Relaxed structures: Cm AlGa3N4(010) [wurtzite (11-20)] on Cm InGa3N4(010) [wurtzite (11-20)]

1 cell of AlGa3N4(010) on 1 of InGa3N4(010), with [001] along [001]; the film is strained by +4.0% and +3.5% in the plane and −1.8% along its normal. The learned potential PET-MAD placed the film on the substrate, for up to three pairs of terminations. DFT then relaxed up to 6 Å on each side of the interface, with the rest of the substrate held and the rest of the film rigid, and the same atoms of each slab alone.

The strained slab of Cm AlGa3N4(010) [wurtzite (11-20)] alone (12 Al, 36 Ga and 48 N atoms), relaxed in r2SCAN+rVV10:
96
Lattice="5.6767 0 0 0.0513 10.6655 0 0 0 30.24" pbc="T T F"
N 1.024 0.853 6.648
N 1.022 6.119 6.603
N 2.779 3.458 6.653
N 2.842 8.78 6.697
Ga 2.67 5.286 6.824
Ga 1.193 7.94 6.835
Ga 2.678 10.61 6.822
Al 1.185 2.63 6.854
Ga 5.668 0.083 8.074
N 3.831 0.751 8.109
Ga 3.838 2.741 8.084
N 0.035 3.388 8.134
Ga 5.684 5.402 8.072
N 3.855 6.128 8.108
Al 3.852 8.085 8.101
N 5.659 8.745 8.117
Ga 2.84 0.059 9.705
N 0.983 0.781 9.691
Al 0.981 2.74 9.717
N 2.814 3.396 9.696
Ga 2.868 5.404 9.707
N 1 6.068 9.683
Ga 1.011 8.069 9.71
N 2.915 8.704 9.705
Ga 0.013 0.078 11.235
N 3.827 0.74 11.241
Ga 3.816 2.736 11.238
N 0.036 3.377 11.247
Ga 0.031 5.392 11.233
N 3.857 6.118 11.238
Al 3.844 8.073 11.24
N 5.67 8.736 11.241
Ga 2.842 0.056 12.79
N 0.991 0.789 12.79
Al 0.978 2.741 12.79
N 2.804 3.401 12.79
Ga 2.876 5.409 12.79
N 1.011 6.071 12.79
Ga 1.005 8.068 12.79
N 2.91 8.703 12.79
Ga 0.011 0.076 14.342
N 3.823 0.739 14.342
Ga 3.818 2.735 14.342
N 0.046 3.37 14.342
Ga 0.029 5.389 14.342
N 3.855 6.122 14.343
Al 3.842 8.074 14.342
N 5.668 8.734 14.342
Ga 2.842 0.056 15.895
N 0.991 0.789 15.895
Al 0.978 2.741 15.894
N 2.804 3.401 15.895
Ga 2.876 5.409 15.895
N 1.011 6.071 15.894
Ga 1.005 8.068 15.895
N 2.91 8.703 15.894
Ga 0.011 0.076 17.447
N 3.823 0.739 17.447
Ga 3.818 2.735 17.447
N 0.046 3.37 17.447
Ga 0.029 5.389 17.447
N 3.855 6.122 17.447
Al 3.842 8.074 17.447
N 5.668 8.734 17.447
Ga 2.842 0.056 18.999
N 0.991 0.789 18.999
Al 0.978 2.741 18.999
N 2.804 3.401 18.999
Ga 2.876 5.409 18.999
N 1.011 6.071 18.999
Ga 1.005 8.068 18.999
N 2.91 8.703 18.999
Ga 0.002 0.07 20.522
Ga 3.824 2.735 20.521
N 0.052 3.369 20.54
Ga 5.7 5.391 20.528
Al 3.847 8.068 20.521
N 5.678 8.726 20.547
N 3.809 0.733 20.557
N 3.843 6.111 20.552
N 0.986 0.794 22.132
Al 0.993 2.748 22.133
N 2.797 3.402 22.124
N 1.015 6.08 22.132
N 2.9 8.719 22.107
Ga 2.816 0.066 22.165
Ga 2.852 5.41 22.165
Ga 1.027 8.074 22.156
Ga 4.016 2.605 23.399
Ga 5.49 5.273 23.414
Al 4.05 7.959 23.378
Ga 5.53 10.614 23.409
N 5.667 3.444 23.548
N 3.833 0.785 23.635
N 3.889 6.181 23.59
N 5.644 8.79 23.591
